Relaxed structures from a DFT study of cyclo[CH(SiCl2)CHCHCHCH] adsorbed on Si-terminated C54-TiSi2(111)

They can include metastable forms and reference structures, such as a clean host or a free molecule. Learned potentials proposed many of the starting structures, and made any amorphous part.

A slab (C5Cl2H5Si49Ti24), relaxed in rev-vdW-DF2 with the first 30 atoms held:
85
Lattice="11.8869 0 0 -3.2621 11.4608 0 0 0 25" pbc="T T F"
Si 0.07 2.651 6
Si 6.014 2.651 6
Si 2.945 6.471 6
Si 8.889 6.471 6
Si -0.123 10.292 6
Si 5.82 10.292 6
Si 3.042 1.896 6.934
Si 8.986 1.896 6.934
Si -0.026 5.716 6.934
Si 5.917 5.716 6.934
Si 2.849 9.536 6.934
Si 8.792 9.536 6.934
Ti 5.072 0.384 7.256
Ti 11.016 0.384 7.256
Ti 2.004 4.204 7.256
Ti 7.947 4.204 7.256
Ti -1.065 8.024 7.256
Ti 4.879 8.024 7.256
Ti -0.968 3.448 8.19
Ti 4.975 3.448 8.19
Ti 1.907 7.269 8.19
Ti 7.85 7.269 8.19
Ti -1.162 11.089 8.19
Ti 4.782 11.089 8.19
Si 1.062 1.936 8.512
Si 7.005 1.936 8.512
Si 3.937 5.757 8.512
Si 9.88 5.757 8.512
Si 0.868 9.577 8.512
Si 6.812 9.577 8.512
Si 9.926 1.227 9.437
Si 3.789 8.865 9.445
Si 3.979 1.196 9.476
Si 0.927 5.024 9.463
Si 6.86 5.026 9.453
Si -2.133 8.845 9.461
Si 2.913 3.447 9.739
Si 8.866 3.463 9.736
Si -0.134 7.278 9.736
Si 5.783 7.271 9.73
Si 2.736 11.113 9.732
Si 8.67 11.079 9.743
Si -0.078 2.686 10.533
Si 5.896 2.683 10.55
Si 2.831 6.548 10.535
Si 8.771 6.505 10.519
Si -0.229 10.318 10.497
Si 5.688 10.361 10.573
Ti 7.949 1.199 11.127
Ti -1.073 5.016 11.149
Ti 4.858 4.984 11.105
Ti 7.736 8.812 11.084
Ti 1.953 1.133 11.191
Ti 1.811 8.844 11.161
Ti 10.845 0.502 11.825
Ti 4.957 0.426 11.911
Ti 1.87 4.274 11.912
Ti 7.799 4.272 11.894
Ti -1.217 8.107 11.881
Ti 4.772 8.085 11.961
Si 3.803 2.726 12.255
Si 9.742 2.766 12.292
Si 6.658 6.538 12.261
Si 0.757 6.597 12.252
Si 3.769 10.431 12.262
Si -2.647 10.19 12.799
Si -0.213 10.403 12.817
Si 0.207 2.616 12.892
Si 6.133 2.636 12.914
Si 3.097 6.415 12.884
Si 8.981 6.479 12.874
Si 6.176 10.039 12.983
Si 5.117 7.771 14.563
C 8.531 10.055 14.689
C 6.972 10.024 14.774
C 8.936 8.739 15.25
H -2.916 10.914 15.225
H -1.904 8.438 15.34
H 6.577 10.902 15.307
Cl 5.187 5.836 15.456
C 6.584 8.69 15.466
C 7.884 7.974 15.615
Cl 3.466 8.687 15.573
H 7.956 6.975 16.048
H 6.137 8.867 16.463

A slab (C5Cl2H5Si49Ti24), relaxed in rev-vdW-DF2 with the first 30 atoms held:
85
Lattice="11.8869 0 0 -3.2621 11.4608 0 0 0 25" pbc="T T F"
Si 0.07 2.651 6
Si 6.014 2.651 6
Si 2.945 6.471 6
Si 8.889 6.471 6
Si -0.123 10.292 6
Si 5.82 10.292 6
Si 3.042 1.896 6.934
Si 8.986 1.896 6.934
Si -0.026 5.716 6.934
Si 5.917 5.716 6.934
Si 2.849 9.536 6.934
Si 8.792 9.536 6.934
Ti 5.072 0.384 7.256
Ti 11.016 0.384 7.256
Ti 2.004 4.204 7.256
Ti 7.947 4.204 7.256
Ti -1.065 8.024 7.256
Ti 4.879 8.024 7.256
Ti -0.968 3.448 8.19
Ti 4.975 3.448 8.19
Ti 1.907 7.269 8.19
Ti 7.85 7.269 8.19
Ti -1.162 11.089 8.19
Ti 4.782 11.089 8.19
Si 1.062 1.936 8.512
Si 7.005 1.936 8.512
Si 3.937 5.757 8.512
Si 9.88 5.757 8.512
Si 0.868 9.577 8.512
Si 6.812 9.577 8.512
Si 6.857 5.044 9.448
Si 3.99 1.207 9.456
Si 9.939 1.212 9.459
Si 0.928 5.034 9.451
Si -2.142 8.852 9.459
Si 3.8 8.854 9.459
Si 2.926 3.455 9.733
Si 8.845 3.457 9.731
Si -0.147 7.276 9.736
Si 5.799 7.283 9.736
Si 2.719 11.091 9.736
Si 8.673 11.097 9.738
Si -0.031 2.708 10.526
Si 5.895 2.701 10.546
Si 2.82 6.522 10.526
Si 8.768 6.521 10.533
Si -0.25 10.337 10.543
Si 5.702 10.333 10.536
Ti 1.992 1.185 11.133
Ti 7.928 1.169 11.107
Ti -1.067 5.004 11.115
Ti 4.861 5.001 11.14
Ti 1.797 8.824 11.13
Ti 7.738 8.819 11.136
Ti 10.881 0.448 11.9
Ti 4.927 0.463 11.903
Ti 1.849 4.279 11.884
Ti -1.214 8.096 11.894
Ti 4.732 8.095 11.894
Ti 7.821 4.254 11.973
Si 9.746 2.733 12.22
Si 3.798 2.759 12.253
Si 0.715 6.572 12.282
Si 6.68 6.566 12.251
Si -2.326 10.387 12.267
Si 3.61 10.399 12.264
Si 0.186 2.622 12.888
Si 6.101 2.668 12.927
Si 3.05 6.446 12.876
Si 9.033 6.419 12.893
Si 0.013 10.258 12.903
Si 5.943 10.267 12.892
Si 8.37 3.762 14.518
Cl 8.628 1.753 15.217
Cl 10.148 4.691 15.321
H 3.797 4.342 15.402
H 4.891 6.812 15.381
C 4.855 4.562 15.549
C 5.441 5.884 15.536
C 5.839 3.638 15.79
C 6.784 5.779 15.77
H 7.501 6.595 15.847
H 5.71 2.568 15.942
C 7.134 4.347 15.913
H 7.723 4.094 16.81

A slab (C5Cl2H5Si49Ti24), relaxed in rev-vdW-DF2 with the first 30 atoms held:
85
Lattice="11.8869 0 0 -3.2621 11.4608 0 0 0 25" pbc="T T F"
Si 0.07 2.651 6
Si 6.014 2.651 6
Si 2.945 6.471 6
Si 8.889 6.471 6
Si -0.123 10.292 6
Si 5.82 10.292 6
Si 3.042 1.896 6.934
Si 8.986 1.896 6.934
Si -0.026 5.716 6.934
Si 5.917 5.716 6.934
Si 2.849 9.536 6.934
Si 8.792 9.536 6.934
Ti 5.072 0.384 7.256
Ti 11.016 0.384 7.256
Ti 2.004 4.204 7.256
Ti 7.947 4.204 7.256
Ti -1.065 8.024 7.256
Ti 4.879 8.024 7.256
Ti -0.968 3.448 8.19
Ti 4.975 3.448 8.19
Ti 1.907 7.269 8.19
Ti 7.85 7.269 8.19
Ti -1.162 11.089 8.19
Ti 4.782 11.089 8.19
Si 1.062 1.936 8.512
Si 7.005 1.936 8.512
Si 3.937 5.757 8.512
Si 9.88 5.757 8.512
Si 0.868 9.577 8.512
Si 6.812 9.577 8.512
Si 0.922 5.032 9.446
Si 3.986 1.216 9.454
Si 9.954 1.206 9.458
Si 6.849 5.018 9.462
Si -2.148 8.844 9.47
Si 3.803 8.855 9.455
Si 8.851 3.441 9.711
Si 2.931 3.463 9.724
Si -0.146 7.28 9.729
Si 2.72 11.092 9.741
Si 8.672 11.094 9.737
Si 5.809 7.27 9.767
Si -0.035 2.711 10.528
Si 2.815 6.537 10.538
Si 8.746 6.485 10.467
Si -0.246 10.345 10.543
Si 5.705 10.319 10.539
Si 5.906 2.673 10.651
Ti 1.986 1.189 11.127
Ti 7.959 1.157 11.1
Ti -1.066 5.008 11.111
Ti 4.863 4.996 11.128
Ti 1.802 8.837 11.119
Ti 7.726 8.78 11.188
Ti 10.887 0.446 11.906
Ti 4.933 0.479 11.908
Ti 7.806 4.235 11.903
Ti 1.846 4.274 11.873
Ti -1.193 8.091 11.895
Ti 4.727 8.091 11.89
Si 3.833 2.752 12.22
Si 9.735 2.746 12.255
Si 0.776 6.582 12.261
Si -2.319 10.381 12.255
Si 3.622 10.417 12.275
Si 8.904 6.494 12.766
Si 0.177 2.626 12.892
Si 3.142 6.357 12.894
Si 6.445 6.373 12.887
Si 5.962 10.242 12.897
Si 0.032 10.255 12.904
Si 5.893 3.173 13.242
Si 8.395 4.011 14.444
C 6.318 6.112 14.887
C 5.679 3.79 15.129
C 4.869 5.983 15.236
C 4.503 4.677 15.318
C 6.88 4.738 15.35
Cl 10.063 4.988 15.35
H 6.826 6.972 15.349
Cl 8.538 2.091 15.368
H 4.215 6.839 15.407
H 3.491 4.313 15.504
H 5.688 2.888 15.757
H 7.116 4.796 16.43

A slab (C5Cl2H5Si49Ti24), relaxed in rev-vdW-DF2 with the first 30 atoms held:
85
Lattice="11.8869 0 0 -3.2621 11.4608 0 0 0 25" pbc="T T F"
Si 0.07 2.651 6
Si 6.014 2.651 6
Si 2.945 6.471 6
Si 8.889 6.471 6
Si -0.123 10.292 6
Si 5.82 10.292 6
Si 3.042 1.896 6.934
Si 8.986 1.896 6.934
Si -0.026 5.716 6.934
Si 5.917 5.716 6.934
Si 2.849 9.536 6.934
Si 8.792 9.536 6.934
Ti 5.072 0.384 7.256
Ti 11.016 0.384 7.256
Ti 2.004 4.204 7.256
Ti 7.947 4.204 7.256
Ti -1.065 8.024 7.256
Ti 4.879 8.024 7.256
Ti -0.968 3.448 8.19
Ti 4.975 3.448 8.19
Ti 1.907 7.269 8.19
Ti 7.85 7.269 8.19
Ti -1.162 11.089 8.19
Ti 4.782 11.089 8.19
Si 1.062 1.936 8.512
Si 7.005 1.936 8.512
Si 3.937 5.757 8.512
Si 9.88 5.757 8.512
Si 0.868 9.577 8.512
Si 6.812 9.577 8.512
Si 0.914 5.049 9.445
Si 3.993 1.212 9.458
Si 9.936 1.206 9.457
Si 6.872 5.035 9.454
Si -2.148 8.856 9.454
Si 3.8 8.851 9.46
Si 2.901 3.46 9.738
Si 8.868 3.454 9.73
Si -0.151 7.284 9.726
Si 5.799 7.277 9.74
Si 2.729 11.095 9.738
Si 8.665 11.092 9.734
Si -0.049 2.721 10.539
Si 5.915 2.702 10.518
Si 2.838 6.513 10.544
Si 8.761 6.526 10.528
Si -0.239 10.326 10.54
Si 5.693 10.339 10.542
Ti 1.98 1.165 11.101
Ti 7.941 1.186 11.138
Ti -1.092 5.009 11.113
Ti 4.883 4.996 11.132
Ti 1.797 8.812 11.139
Ti 7.741 8.826 11.129
Ti 4.94 0.45 11.898
Ti 10.87 0.454 11.902
Ti 7.806 4.272 11.888
Ti -1.22 8.098 11.886
Ti 4.729 8.087 11.899
Ti 1.889 4.274 11.99
Si 3.793 2.721 12.218
Si 0.717 6.564 12.232
Si 9.776 2.764 12.261
Si 6.665 6.568 12.287
Si -2.335 10.395 12.264
Si 3.615 10.385 12.27
Si 0.228 2.594 12.899
Si 6.12 2.629 12.878
Si 9.004 6.435 12.879
Si 3.041 6.475 12.941
Si 5.953 10.249 12.901
Si -0.006 10.283 12.899
Si 2.502 3.862 14.521
H -0.867 7.162 15.156
Cl 4.499 4.006 15.328
Cl 1.923 1.98 15.398
C 0.084 6.673 15.366
H 1.505 8.425 15.361
C 1.354 7.352 15.484
H -0.497 4.562 15.593
C 0.27 5.336 15.596
C 1.706 5.086 15.84
C 2.331 6.429 15.766
H 3.377 6.629 15.987
H 1.937 4.521 16.759

A slab (C5Cl2H5Si49Ti24), relaxed in rev-vdW-DF2 with the first 30 atoms held:
85
Lattice="11.8869 0 0 -3.2621 11.4608 0 0 0 25" pbc="T T F"
Si 0.07 2.651 6
Si 6.014 2.651 6
Si 2.945 6.471 6
Si 8.889 6.471 6
Si -0.123 10.292 6
Si 5.82 10.292 6
Si 3.042 1.896 6.934
Si 8.986 1.896 6.934
Si -0.026 5.716 6.934
Si 5.917 5.716 6.934
Si 2.849 9.536 6.934
Si 8.792 9.536 6.934
Ti 5.072 0.384 7.256
Ti 11.016 0.384 7.256
Ti 2.004 4.204 7.256
Ti 7.947 4.204 7.256
Ti -1.065 8.024 7.256
Ti 4.879 8.024 7.256
Ti -0.968 3.448 8.19
Ti 4.975 3.448 8.19
Ti 1.907 7.269 8.19
Ti 7.85 7.269 8.19
Ti -1.162 11.089 8.19
Ti 4.782 11.089 8.19
Si 1.062 1.936 8.512
Si 7.005 1.936 8.512
Si 3.937 5.757 8.512
Si 9.88 5.757 8.512
Si 0.868 9.577 8.512
Si 6.812 9.577 8.512
Si 0.912 5.012 9.443
Si 3.994 1.214 9.468
Si 9.935 1.208 9.452
Si 6.873 5.017 9.471
Si -2.152 8.856 9.451
Si 3.809 8.854 9.462
Si 8.874 3.451 9.73
Si -0.158 7.274 9.711
Si 5.797 7.259 9.739
Si 2.736 11.098 9.734
Si 8.672 11.104 9.729
Si 2.938 3.455 9.799
Si 5.899 2.676 10.493
Si 2.804 6.518 10.524
Si 8.761 6.53 10.541
Si -0.25 10.338 10.515
Si 5.7 10.349 10.543
Si -0.045 2.72 10.638
Ti -1.097 5.017 11.074
Ti 1.795 8.825 11.116
Ti 7.741 8.828 11.132
Ti 2.015 1.197 11.156
Ti 7.956 1.2 11.151
Ti 4.861 4.984 11.167
Ti 10.862 0.428 11.889
Ti 4.927 0.471 11.88
Ti 7.855 4.242 11.914
Ti -1.207 8.096 11.89
Ti 4.732 8.065 11.904
Ti 1.814 4.229 11.963
Si 0.767 6.575 12.178
Si -2.323 10.396 12.24
Si 3.613 10.395 12.238
Si 9.958 2.772 12.28
Si 6.705 6.549 12.26
Si 5.95 2.751 12.797
Si 3.133 6.343 12.9
Si 9.056 6.41 12.899
Si 5.937 10.239 12.91
Si 0.003 10.276 12.859
Si 3.52 2.471 13.034
Si 0.413 2.31 13.181
Si 1.711 4.503 14.527
C 3.248 2.178 15.016
C 0.853 1.926 15.098
C 2.872 0.749 15.242
C 1.525 0.602 15.257
Cl -0.007 5.389 15.392
H -2.275 11.118 15.354
H 0.34 11.409 15.368
H 4.164 2.511 15.526
C 1.973 2.916 15.485
Cl 3.273 5.776 15.466
H -0.083 2.054 15.662
H 1.997 3.075 16.578
